Relaxed structures from a DFT study of interstitial H near the interface of GeO2 on Ge(001)

They can include metastable forms and reference structures, such as a clean host or a free molecule. Learned potentials proposed many of the starting structures, and made any amorphous part.

A periodic cell (Ge124H7O63, charge -1), relaxed in r2SCAN:
194
Lattice="11.3532 0 0 0 11.3532 0 0.4811 -0.3806 28.5721" pbc="T T T"
O 5.007 4.825 0.113
H 4.372 9.257 0.062
O 5.803 0.546 0.599
O 3.161 2.815 0.827
O 8.575 8.224 0.797
H 11.155 5.417 1.027
Ge 7.221 1.361 1.311
Ge 2.036 7.426 1.263
Ge 9.761 9.469 1.314
Ge 1.966 1.641 1.449
Ge 4.282 4.019 1.514
Ge 10.186 4.348 1.525
Ge 3.866 9.155 1.482
Ge 7.451 7.102 1.659
Ge 0.202 8.384 2.643
Ge 2.943 5.628 2.741
Ge 3.058 11.166 2.701
Ge 8.607 11.182 2.654
Ge 0.18 2.742 2.762
Ge 5.921 2.779 2.827
Ge 5.735 8.344 2.858
Ge 8.745 5.583 3.021
Ge 10.073 1.252 4.091
Ge 1.526 9.865 4.143
Ge 4.493 1.245 4.154
Ge 1.555 4.192 4.193
Ge 7.187 9.85 4.17
Ge 7.264 4.158 4.315
Ge 4.397 6.895 4.275
Ge 10.221 7.036 4.258
Ge 3.024 2.715 5.53
Ge 8.71 2.678 5.603
Ge 2.962 8.41 5.579
Ge 8.68 8.446 5.562
Ge 0.115 11.241 5.586
Ge 5.816 5.534 5.71
Ge 0.203 5.575 5.684
Ge 5.854 11.244 5.659
Ge 1.571 1.32 6.962
Ge 10.106 4.125 7.031
Ge 7.276 7.016 7.008
Ge 4.402 9.81 7.017
Ge 10.067 9.833 7.039
Ge 7.288 1.296 7.059
Ge 4.4 4.09 7.065
Ge 1.609 6.994 7.075
Ge 2.976 -0.103 8.393
Ge 0.183 2.715 8.439
Ge 8.674 5.57 8.409
Ge 0.144 8.4 8.444
Ge 5.844 8.406 8.441
Ge 5.849 2.699 8.463
Ge 3.014 5.551 8.482
Ge 8.68 11.237 8.493
Ge 4.389 1.288 9.844
Ge 7.267 4.164 9.835
Ge 1.584 9.826 9.828
Ge 10.128 1.301 9.883
Ge 1.583 4.123 9.89
Ge 4.453 6.977 9.882
Ge 10.079 6.967 9.859
Ge 7.24 9.818 9.899
Ge 8.703 2.771 11.241
Ge 0.199 -0.14 11.283
Ge 5.765 -0.126 11.278
Ge 3.02 2.707 11.309
Ge 5.853 5.535 11.292
Ge 11.504 5.552 11.273
Ge 3.011 8.428 11.252
Ge 8.668 8.378 11.297
Ge 7.186 1.388 12.568
Ge 1.598 6.989 12.636
Ge 1.629 1.245 12.727
Ge 4.428 4.145 12.742
Ge 10.114 4.141 12.725
Ge 7.241 6.952 12.721
Ge 10.136 9.787 12.688
Ge 4.364 9.83 12.763
Ge 8.614 -0.049 13.86
Ge 11.58 2.686 14.085
Ge 2.991 5.607 14.098
Ge 8.693 5.57 14.14
Ge 0.242 8.351 14.131
Ge 5.763 8.351 14.115
Ge 5.845 2.714 14.159
Ge 2.982 -0.128 14.296
Ge 10.058 1.231 15.332
Ge 7.286 9.836 15.264
Ge 1.647 4.127 15.5
Ge 7.274 4.161 15.566
Ge 10.175 6.919 15.558
Ge 4.294 7.038 15.642
Ge 4.515 1.264 15.683
Ge 1.553 9.745 15.745
Ge 9.109 8.883 16.509
Ge 10.806 10.676 16.606
Ge 8.941 2.836 16.772
Ge 3.373 3.09 16.947
Ge 11.353 5.242 16.909
Ge 5.714 5.507 16.902
Ge 6.038 11.101 16.875
O 10.124 4.028 17.276
Ge 2.954 8.389 17.324
O 4.579 4.273 17.518
H 6.96 0.583 17.76
O 6.496 6.445 18.201
O 8.431 8.865 18.153
O 8.484 2.115 18.329
H 0.552 5.581 18.27
O 10.335 11.01 18.258
O 2.523 2.667 18.437
Ge 4.734 9.719 18.399
O 2.119 7.328 18.528
H 1.126 0.619 18.905
O 4.1 -0.2 19.233
O 10.721 7.555 19.183
O 6.876 3.917 19.586
Ge 9.372 8.646 19.639
O 5.555 8.743 19.634
O 1.371 9.682 19.582
Ge 11.503 11.02 19.649
Ge 6.551 7.301 19.747
Ge 0.98 8.007 19.739
Ge 8.355 2.978 19.836
Ge 2.712 3.068 20.127
O 9.819 3.87 20.126
O 3.991 4.249 20.312
O 8.111 7.695 20.452
O 10.169 9.896 20.526
O 1.279 3.876 20.686
Ge 5.658 4.468 20.737
Ge 4.053 0.271 20.901
O 11.495 0.802 21.035
O 5.882 6.187 20.964
O 2.979 1.622 21.06
O 8.119 1.92 21.206
O 5.676 0.699 21.393
Ge 11.032 3.862 21.386
O 1.236 7.522 21.413
O 3.535 10.278 21.874
Ge 6.642 1.937 22.142
O 10.817 5.413 22.129
O 5.966 3.556 22.206
O 5.695 8.458 22.578
Ge 11.165 1.067 22.688
O 10.715 2.768 22.7
Ge 0.391 6.74 22.73
Ge 4.421 9.532 23.17
O 9.921 0.047 23.313
O 3.383 2.755 23.613
O 10.438 7.58 23.604
O 7.69 6.423 23.698
Ge 6.101 7.185 23.737
O 1.181 0.928 23.804
O 7.005 1.541 23.79
O 4.642 6.162 23.901
O 1.667 6.284 23.859
H 3.839 3.53 23.964
O 3.208 8.653 24.071
O 5.001 10.837 24.187
Ge 3.157 6.959 24.497
Ge 2.061 2.197 24.606
Ge 9.233 6.738 24.582
Ge 6.537 0.12 24.677
O 7.875 10.344 24.721
O 1.055 3.592 24.916
Ge 9.48 -0.278 24.965
O 10.027 5.264 25.122
O 5.988 8.206 25.176
O 10.487 9.784 25.558
H 9.455 0.927 25.881
O 2.785 1.509 26.05
Ge 11.242 4.326 25.965
O 8.722 7.641 26.014
O 3.064 6.726 26.239
O 6.368 0.705 26.324
Ge 7.077 8.016 26.51
O 1.715 10.147 26.521
O 10.388 3.013 26.777
O 11.777 7.724 26.946
Ge 11.514 9.443 26.896
Ge 2.641 0.143 27.1
O 0.841 5.115 27.222
O 6.392 6.612 27.293
Ge 1.733 6.632 27.4
O 6.884 9.45 27.5
O 4.177 10.775 27.534
Ge 5.92 10.935 27.57
O 8.119 4.346 27.652
Ge 9.366 3.224 28.197
Ge 6.951 5.41 28.437
O 10.784 9.928 28.42
O 1.753 0.647 28.525
O 8.612 1.65 28.513

A periodic cell (Ge124H7O63, charge +1), relaxed in r2SCAN:
194
Lattice="11.3532 0 0 0 11.3532 0 0.4811 -0.3806 28.5721" pbc="T T T"
O 5.012 4.819 0.105
H 4.347 9.295 0.059
O 5.788 0.57 0.582
O 3.161 2.823 0.822
O 8.577 8.224 0.777
H 11.148 5.427 1.038
Ge 7.208 1.371 1.317
Ge 2.03 7.438 1.295
Ge 9.763 9.469 1.293
Ge 1.973 1.649 1.454
Ge 4.28 4.025 1.512
Ge 10.182 4.355 1.535
Ge 3.865 9.173 1.488
Ge 7.452 7.113 1.66
Ge 8.606 11.186 2.64
Ge 2.944 5.63 2.748
Ge 0.189 8.398 2.656
Ge 3.054 11.178 2.715
Ge 0.179 2.747 2.762
Ge 5.912 2.788 2.835
Ge 5.736 8.356 2.859
Ge 8.74 5.593 3.027
Ge 10.069 1.258 4.088
Ge 4.49 1.255 4.165
Ge 1.551 4.197 4.197
Ge 1.52 9.877 4.151
Ge 7.189 9.861 4.171
Ge 7.258 4.167 4.319
Ge 4.395 6.907 4.276
Ge 10.214 7.045 4.267
Ge 3.021 2.724 5.537
Ge 8.707 2.687 5.6
Ge 2.959 8.419 5.58
Ge 8.676 8.457 5.57
Ge 0.111 11.253 5.592
Ge 5.811 5.545 5.713
Ge 0.2 5.584 5.688
Ge 5.855 11.255 5.664
Ge 1.568 1.331 6.969
Ge 10.1 4.136 7.032
Ge 7.269 7.026 7.012
Ge 4.397 9.82 7.018
Ge 10.066 9.846 7.047
Ge 7.287 1.311 7.062
Ge 4.395 4.102 7.069
Ge 1.605 7.005 7.077
Ge 2.972 -0.095 8.399
Ge 0.18 2.73 8.439
Ge 8.667 5.581 8.411
Ge 5.837 8.417 8.442
Ge 8.678 -0.099 8.496
Ge 5.848 2.715 8.466
Ge 3.008 5.564 8.484
Ge 0.143 8.412 8.451
Ge 4.394 1.295 9.842
Ge 7.261 4.182 9.847
Ge 1.578 9.838 9.842
Ge 10.125 1.323 9.884
Ge 1.576 4.138 9.892
Ge 4.445 6.989 9.883
Ge 10.07 6.979 9.86
Ge 7.237 9.83 9.893
Ge 8.704 2.792 11.248
Ge 5.775 -0.114 11.28
Ge 11.536 -0.124 11.288
Ge 3.019 2.713 11.295
Ge 5.845 5.559 11.302
Ge 11.49 5.565 11.276
Ge 3.013 8.438 11.262
Ge 8.659 8.396 11.296
Ge 7.205 1.393 12.571
Ge 1.58 7.005 12.635
Ge 1.625 1.26 12.715
Ge 4.421 4.146 12.729
Ge 10.102 4.166 12.744
Ge 7.233 6.984 12.731
Ge 10.105 9.814 12.696
Ge 4.381 9.838 12.765
Ge 8.6 -0.032 13.918
Ge 5.862 2.725 14.135
Ge 11.577 2.692 14.079
Ge 2.955 5.586 14.073
Ge 11.565 8.38 14.121
Ge 8.673 5.608 14.158
Ge 5.785 8.392 14.155
Ge 2.995 -0.113 14.269
Ge 10.077 1.252 15.364
Ge 7.268 9.895 15.382
Ge 1.62 4.124 15.505
Ge 4.515 1.286 15.64
Ge 7.274 4.157 15.565
Ge 4.304 6.978 15.581
Ge 10.159 6.973 15.57
Ge 1.559 9.761 15.707
Ge 9.149 8.96 16.582
Ge 10.893 10.754 16.703
Ge 8.976 2.888 16.775
Ge 3.35 3.047 16.909
Ge 11.347 5.282 16.889
Ge 5.663 5.446 16.886
Ge 5.975 -0.166 16.987
Ge 2.985 8.352 17.208
O 10.12 4.093 17.354
O 4.482 4.279 17.546
H 6.874 0.674 17.891
H 0.597 5.668 18.223
O 6.422 6.447 18.162
O 8.434 8.909 18.228
O 8.501 2.132 18.317
O 10.858 0.143 18.358
O 2.66 2.354 18.396
Ge 4.652 9.684 18.405
O 2.185 7.458 18.635
O 10.745 7.594 19.284
O 3.558 10.739 19.428
O 6.7 3.854 19.506
O 5.512 8.726 19.642
H 2.118 10.187 19.614
Ge 6.379 7.206 19.74
Ge 9.221 8.41 19.69
O 1.171 9.78 19.741
Ge 8.222 3 19.797
Ge 1.021 7.94 19.83
Ge 11.033 10.87 19.946
Ge 2.611 2.941 20.038
O 9.562 4.03 20.206
O 1.055 3.669 20.299
O 3.796 4.192 20.314
O 7.989 7.461 20.454
O 9.81 9.812 20.591
Ge 5.485 4.38 20.679
O 5.671 6.103 20.917
Ge 3.904 0.184 20.987
O 11.538 0.748 21.01
O 2.849 1.557 21.083
O 8.019 1.844 21.093
O 5.574 0.648 21.159
Ge 10.96 3.908 21.243
O 1.264 7.688 21.524
O 10.994 5.5 21.901
Ge 6.542 1.839 22.033
O 5.85 3.448 22.116
O 3.427 10.257 22.053
O 10.725 2.812 22.574
O 5.637 8.394 22.595
Ge 11.244 1.154 22.703
Ge 0.447 6.734 22.793
O 10.034 0.067 23.264
Ge 4.398 9.464 23.272
O 3.409 2.851 23.607
O 10.444 7.545 23.582
O 1.297 1.009 23.719
O 6.939 1.467 23.667
O 7.714 6.424 23.687
Ge 6.119 7.161 23.783
O 1.729 6.213 23.852
H 3.986 3.511 24.012
O 4.691 6.106 23.97
O 3.216 8.578 24.195
O 5.025 10.811 24.184
Ge 2.127 2.261 24.628
Ge 9.242 6.723 24.602
Ge 3.198 6.872 24.581
O 7.94 10.341 24.61
Ge 6.573 0.079 24.654
Ge 9.531 -0.284 24.917
O 1.007 3.565 24.906
O 10.075 5.243 25.038
O 6.043 8.23 25.18
O 10.506 9.765 25.516
H 9.495 0.944 25.802
Ge 11.226 4.313 25.988
O 8.749 7.624 26.029
O 2.841 1.551 26.051
O 6.452 0.686 26.288
O 3.092 6.575 26.296
O 1.701 10.241 26.435
Ge 7.106 8.014 26.542
O 10.356 3.004 26.773
O 0.522 7.738 26.824
Ge 11.556 9.448 26.855
Ge 2.674 0.166 27.089
O 0.794 5.118 27.244
O 6.396 6.612 27.289
Ge 1.734 6.609 27.44
O 4.215 10.764 27.436
O 6.934 9.47 27.492
O 8.131 4.371 27.647
Ge 5.952 10.947 27.554
Ge 9.354 3.23 28.212
Ge 6.951 5.411 28.447
O 10.823 9.89 28.386
O 1.79 0.633 28.521
O 8.592 1.661 28.514

A periodic cell (Ge124H7O63, charge +1), relaxed in r2SCAN:
194
Lattice="11.3532 0 0 0 11.3532 0 0.4811 -0.3806 28.5721" pbc="T T T"
O 5.029 4.819 0.106
H 4.373 9.277 0.067
O 5.802 0.575 0.584
O 3.174 2.829 0.823
O 8.586 8.23 0.787
H 11.16 5.433 1.038
Ge 7.224 1.376 1.311
Ge 2.044 7.442 1.291
Ge 9.771 9.474 1.306
Ge 1.98 1.655 1.439
Ge 4.295 4.029 1.512
Ge 10.194 4.36 1.533
Ge 3.879 9.171 1.491
Ge 7.462 7.113 1.66
Ge 8.615 11.192 2.645
Ge 2.957 5.635 2.745
Ge 0.203 8.4 2.656
Ge 3.062 11.182 2.704
Ge 0.191 2.75 2.758
Ge 5.926 2.79 2.833
Ge 5.747 8.355 2.863
Ge 8.751 5.595 3.027
Ge 10.08 1.263 4.088
Ge 1.533 9.882 4.149
Ge 4.499 1.257 4.158
Ge 1.563 4.2 4.193
Ge 7.199 9.864 4.17
Ge 7.269 4.17 4.32
Ge 4.405 6.908 4.279
Ge 10.226 7.047 4.266
Ge 3.032 2.728 5.533
Ge 8.719 2.689 5.602
Ge 2.969 8.424 5.58
Ge 8.687 8.46 5.57
Ge 0.122 11.257 5.591
Ge 5.821 5.546 5.714
Ge 0.212 5.585 5.685
Ge 5.864 11.257 5.659
Ge 1.578 1.338 6.969
Ge 10.112 4.14 7.03
Ge 7.278 7.029 7.011
Ge 4.409 9.823 7.016
Ge 10.076 9.848 7.047
Ge 7.295 1.31 7.06
Ge 4.404 4.103 7.07
Ge 1.615 7.007 7.076
Ge 2.985 -0.09 8.393
Ge 0.191 2.738 8.442
Ge 8.677 5.583 8.409
Ge 5.846 8.419 8.443
Ge 8.686 -0.099 8.497
Ge 5.858 2.714 8.464
Ge 3.018 5.567 8.485
Ge 0.152 8.413 8.45
Ge 4.4 1.3 9.843
Ge 7.271 4.181 9.84
Ge 1.595 9.84 9.831
Ge 10.134 1.326 9.882
Ge 1.585 4.149 9.899
Ge 4.455 6.991 9.886
Ge 10.077 6.981 9.861
Ge 7.244 9.829 9.897
Ge 8.711 2.794 11.246
Ge 0.205 -0.12 11.273
Ge 5.777 -0.115 11.281
Ge 3.029 2.724 11.298
Ge 5.858 5.554 11.297
Ge 11.496 5.577 11.288
Ge 3.02 8.443 11.262
Ge 8.665 8.389 11.3
Ge 7.204 1.398 12.565
Ge 1.586 7.024 12.65
Ge 1.637 1.263 12.71
Ge 4.43 4.158 12.735
Ge 10.107 4.166 12.746
Ge 7.24 6.968 12.738
Ge 10.131 9.815 12.672
Ge 4.385 9.835 12.77
Ge 8.62 -0.043 13.872
Ge 0.239 2.7 14.075
Ge 5.857 2.718 14.139
Ge 2.965 5.604 14.08
Ge 11.571 8.408 14.146
Ge 8.687 5.599 14.178
Ge 5.78 8.369 14.153
Ge 3.003 -0.099 14.271
Ge 10.064 1.261 15.335
Ge 7.31 9.869 15.316
Ge 1.639 4.123 15.499
Ge 7.245 4.164 15.575
Ge 4.263 7.017 15.614
Ge 10.188 6.962 15.584
Ge 4.528 1.274 15.653
Ge 1.585 9.791 15.742
Ge 9.129 8.918 16.593
Ge 10.852 10.739 16.663
Ge 8.967 2.894 16.764
Ge 6.032 -0.212 16.904
Ge 3.34 3.032 16.922
Ge 11.377 5.274 16.905
Ge 5.626 5.454 16.877
O 10.122 4.09 17.318
Ge 2.965 8.405 17.289
O 4.485 4.256 17.549
H 6.91 0.637 17.822
O 6.433 6.413 18.148
O 8.415 8.908 18.232
H 0.6 5.638 18.255
O 8.716 2.052 18.373
O 2.518 2.423 18.374
Ge 4.728 9.709 18.384
O 10.552 0.167 18.453
H 9.838 0.888 18.459
O 2.099 7.497 18.627
O 3.943 11.042 19.246
O 10.672 7.515 19.342
O 6.796 3.782 19.481
O 5.517 8.706 19.632
O 0.965 9.824 19.57
Ge 6.354 7.175 19.726
Ge 9.175 8.368 19.708
Ge 8.313 2.96 19.845
Ge 0.936 8.069 19.807
Ge 2.619 2.891 20.055
Ge 10.964 10.786 20.078
O 9.646 4.006 20.205
O 3.897 4.048 20.284
O 1.139 3.715 20.437
O 7.952 7.397 20.447
O 9.64 9.802 20.639
Ge 5.563 4.319 20.653
Ge 3.98 0.186 20.909
O 5.643 6.048 20.866
O 11.396 0.791 21.016
O 2.823 1.479 21.058
O 8.099 1.811 21.138
O 5.613 0.695 21.275
Ge 11.004 3.945 21.308
O 1.206 7.789 21.508
O 10.972 5.539 21.946
O 3.529 10.169 21.874
Ge 6.62 1.853 22.097
O 5.994 3.491 22.132
O 10.724 2.853 22.636
O 5.705 8.355 22.573
Ge 11.218 1.186 22.733
Ge 0.448 6.807 22.775
Ge 4.45 9.454 23.171
O 10.024 0.093 23.31
O 3.438 2.844 23.584
O 10.45 7.583 23.612
O 1.303 1.015 23.698
O 7.016 1.483 23.731
O 7.736 6.406 23.723
O 1.739 6.263 23.821
Ge 6.144 7.151 23.801
H 3.965 3.557 23.968
O 4.7 6.116 23.982
O 3.257 8.609 24.122
O 5.052 10.815 24.09
Ge 2.156 2.253 24.606
Ge 9.267 6.73 24.623
Ge 3.208 6.916 24.552
O 7.942 10.326 24.643
Ge 6.575 0.066 24.65
O 1.059 3.57 24.916
Ge 9.52 -0.278 24.958
O 10.111 5.256 25.06
O 6.061 8.239 25.184
O 10.518 9.781 25.538
H 9.47 0.939 25.855
O 2.874 1.508 26.01
Ge 11.267 4.317 25.989
O 8.766 7.627 26.052
O 6.412 0.665 26.284
O 3.091 6.659 26.275
Ge 7.12 8.017 26.547
O 1.721 10.203 26.464
O 10.39 3.012 26.775
O 0.487 7.732 26.879
Ge 11.555 9.448 26.881
Ge 2.682 0.154 27.083
O 0.849 5.115 27.242
O 6.405 6.611 27.287
Ge 1.75 6.628 27.435
O 6.941 9.464 27.513
O 4.211 10.753 27.478
O 8.148 4.373 27.642
Ge 5.95 10.933 27.566
Ge 9.374 3.235 28.205
Ge 6.966 5.412 28.442
O 10.825 9.914 28.407
O 1.792 0.667 28.497
O 8.609 1.666 28.508

A periodic cell (Ge124H7O63, charge +1), relaxed in r2SCAN:
194
Lattice="11.3532 0 0 0 11.3532 0 0.4811 -0.3806 28.5721" pbc="T T T"
O 5 4.825 0.102
H 4.349 9.268 0.06
O 5.782 0.563 0.615
O 3.158 2.816 0.82
O 8.569 8.217 0.784
H 11.143 5.42 1.025
Ge 7.213 1.366 1.321
Ge 2.027 7.431 1.286
Ge 9.754 9.462 1.301
Ge 1.965 1.642 1.442
Ge 4.276 4.02 1.505
Ge 10.178 4.349 1.53
Ge 3.86 9.159 1.486
Ge 7.445 7.1 1.657
Ge 8.602 11.178 2.645
Ge 2.938 5.624 2.74
Ge 0.186 8.389 2.65
Ge 3.049 11.17 2.703
Ge 0.174 2.74 2.754
Ge 5.911 2.786 2.83
Ge 5.729 8.344 2.857
Ge 8.737 5.585 3.024
Ge 10.065 1.25 4.085
Ge 1.516 9.869 4.143
Ge 4.486 1.248 4.152
Ge 1.547 4.188 4.189
Ge 7.183 9.85 4.165
Ge 7.254 4.161 4.316
Ge 4.388 6.895 4.272
Ge 10.211 7.037 4.261
Ge 3.015 2.714 5.527
Ge 8.7 2.676 5.595
Ge 2.95 8.408 5.572
Ge 8.67 8.447 5.563
Ge 0.105 11.243 5.585
Ge 5.804 5.535 5.709
Ge 0.194 5.572 5.678
Ge 5.848 11.245 5.652
Ge 1.561 1.321 6.96
Ge 10.095 4.126 7.022
Ge 7.263 7.016 7.005
Ge 4.392 9.809 7.004
Ge 10.059 9.834 7.039
Ge 7.278 1.297 7.054
Ge 4.387 4.089 7.062
Ge 1.597 6.991 7.07
Ge 2.968 -0.108 8.382
Ge 0.171 2.719 8.43
Ge 8.659 5.567 8.4
Ge 5.827 8.406 8.43
Ge 11.486 8.396 8.441
Ge 8.669 -0.113 8.489
Ge 5.838 2.699 8.457
Ge 2.999 5.549 8.476
Ge 4.379 1.281 9.833
Ge 7.256 4.162 9.832
Ge 1.578 9.822 9.818
Ge 10.117 1.311 9.875
Ge 1.564 4.125 9.886
Ge 4.439 6.974 9.87
Ge 10.058 6.964 9.852
Ge 7.223 9.819 9.883
Ge 8.693 2.776 11.243
Ge 3.001 8.419 11.245
Ge 0.191 -0.137 11.26
Ge 5.763 -0.124 11.272
Ge 3.001 2.695 11.289
Ge 5.84 5.536 11.281
Ge 11.474 5.549 11.271
Ge 8.639 8.378 11.282
Ge 7.186 1.383 12.569
Ge 1.568 6.993 12.624
Ge 10.109 9.802 12.647
Ge 1.608 1.243 12.716
Ge 4.412 4.13 12.709
Ge 10.089 4.147 12.743
Ge 7.223 6.951 12.719
Ge 4.365 9.821 12.747
Ge 8.622 -0.045 13.867
Ge 2.936 5.557 14.049
Ge 5.843 2.723 14.139
Ge 11.552 2.667 14.086
Ge 5.756 8.356 14.125
Ge 11.536 8.366 14.092
Ge 8.664 5.589 14.163
Ge 2.986 -0.136 14.262
Ge 7.332 9.81 15.275
Ge 10.034 1.243 15.375
Ge 1.615 4.096 15.496
Ge 4.483 1.283 15.643
Ge 7.258 4.152 15.579
Ge 4.29 6.93 15.564
Ge 10.166 6.948 15.567
Ge 1.466 9.796 15.674
Ge 9.156 8.921 16.594
Ge 10.835 10.77 16.741
Ge 6.169 -0.09 16.783
Ge 8.944 2.88 16.807
Ge 3.323 3.042 16.948
Ge 11.353 5.256 16.892
Ge 5.648 5.434 16.912
Ge 2.744 8.201 17.086
O 10.103 4.088 17.332
H 7.105 0.783 17.618
O 4.484 4.252 17.562
H 3.889 9.201 17.71
H 0.595 5.632 18.229
O 6.337 6.508 18.163
O 8.395 8.836 18.213
O 10.784 0.159 18.363
O 8.466 2.176 18.371
O 2.543 2.452 18.422
O 2.144 7.438 18.599
Ge 5.132 9.986 18.565
O 4.103 -0.191 19.334
O 10.723 7.517 19.297
O 6.768 3.96 19.589
Ge 9.237 8.389 19.683
O 5.585 8.762 19.721
O 1.138 9.762 19.655
Ge 6.412 7.203 19.769
Ge 0.988 8.028 19.813
Ge 8.268 3.06 19.86
Ge 11.095 10.8 19.921
Ge 2.621 2.977 20.088
O 9.662 4.043 20.183
O 3.876 4.16 20.324
O 1.141 3.801 20.453
O 8.023 7.411 20.454
O 9.754 9.829 20.54
Ge 5.528 4.429 20.759
O 5.637 6.164 20.946
Ge 4.002 0.291 21.017
O 11.507 0.745 20.967
O 2.841 1.574 21.103
O 8.067 1.96 21.201
Ge 10.986 3.929 21.318
O 5.629 0.775 21.406
O 1.27 7.624 21.482
O 3.539 10.247 21.928
O 10.916 5.472 22.08
Ge 6.621 1.977 22.19
O 5.927 3.588 22.238
O 10.723 2.775 22.59
O 5.721 8.437 22.61
Ge 11.251 1.115 22.661
Ge 0.457 6.76 22.799
O 10.053 0.024 23.247
Ge 4.459 9.516 23.224
O 3.428 2.835 23.622
O 10.482 7.59 23.628
O 1.306 0.982 23.688
O 7.743 6.455 23.721
O 7.025 1.575 23.816
Ge 6.153 7.204 23.811
O 1.75 6.269 23.869
H 3.951 3.534 24.032
O 4.711 6.166 23.982
O 3.256 8.647 24.139
O 5.056 10.87 24.156
Ge 2.119 2.233 24.607
Ge 9.277 6.753 24.629
Ge 3.219 6.952 24.569
O 7.947 10.379 24.643
Ge 6.59 0.127 24.692
Ge 9.551 -0.262 24.909
O 1.009 3.547 24.889
O 10.083 5.267 25.097
O 6.065 8.271 25.209
O 10.512 9.789 25.537
H 9.546 0.985 25.767
O 2.821 1.506 26.03
Ge 11.255 4.313 25.987
O 8.771 7.65 26.059
O 6.433 0.687 26.339
O 3.103 6.702 26.295
O 1.722 10.169 26.484
Ge 7.126 8.027 26.566
O 10.383 3.01 26.786
O 0.462 7.717 26.887
Ge 11.538 9.437 26.88
Ge 2.666 0.139 27.089
O 0.874 5.098 27.221
O 6.411 6.609 27.282
Ge 1.743 6.628 27.429
O 6.939 9.464 27.544
O 4.207 10.757 27.477
O 8.119 4.347 27.647
Ge 5.944 10.932 27.588
Ge 9.355 3.22 28.207
Ge 6.949 5.402 28.438
O 10.805 9.903 28.405
O 1.775 0.639 28.51
O 8.603 1.647 28.517
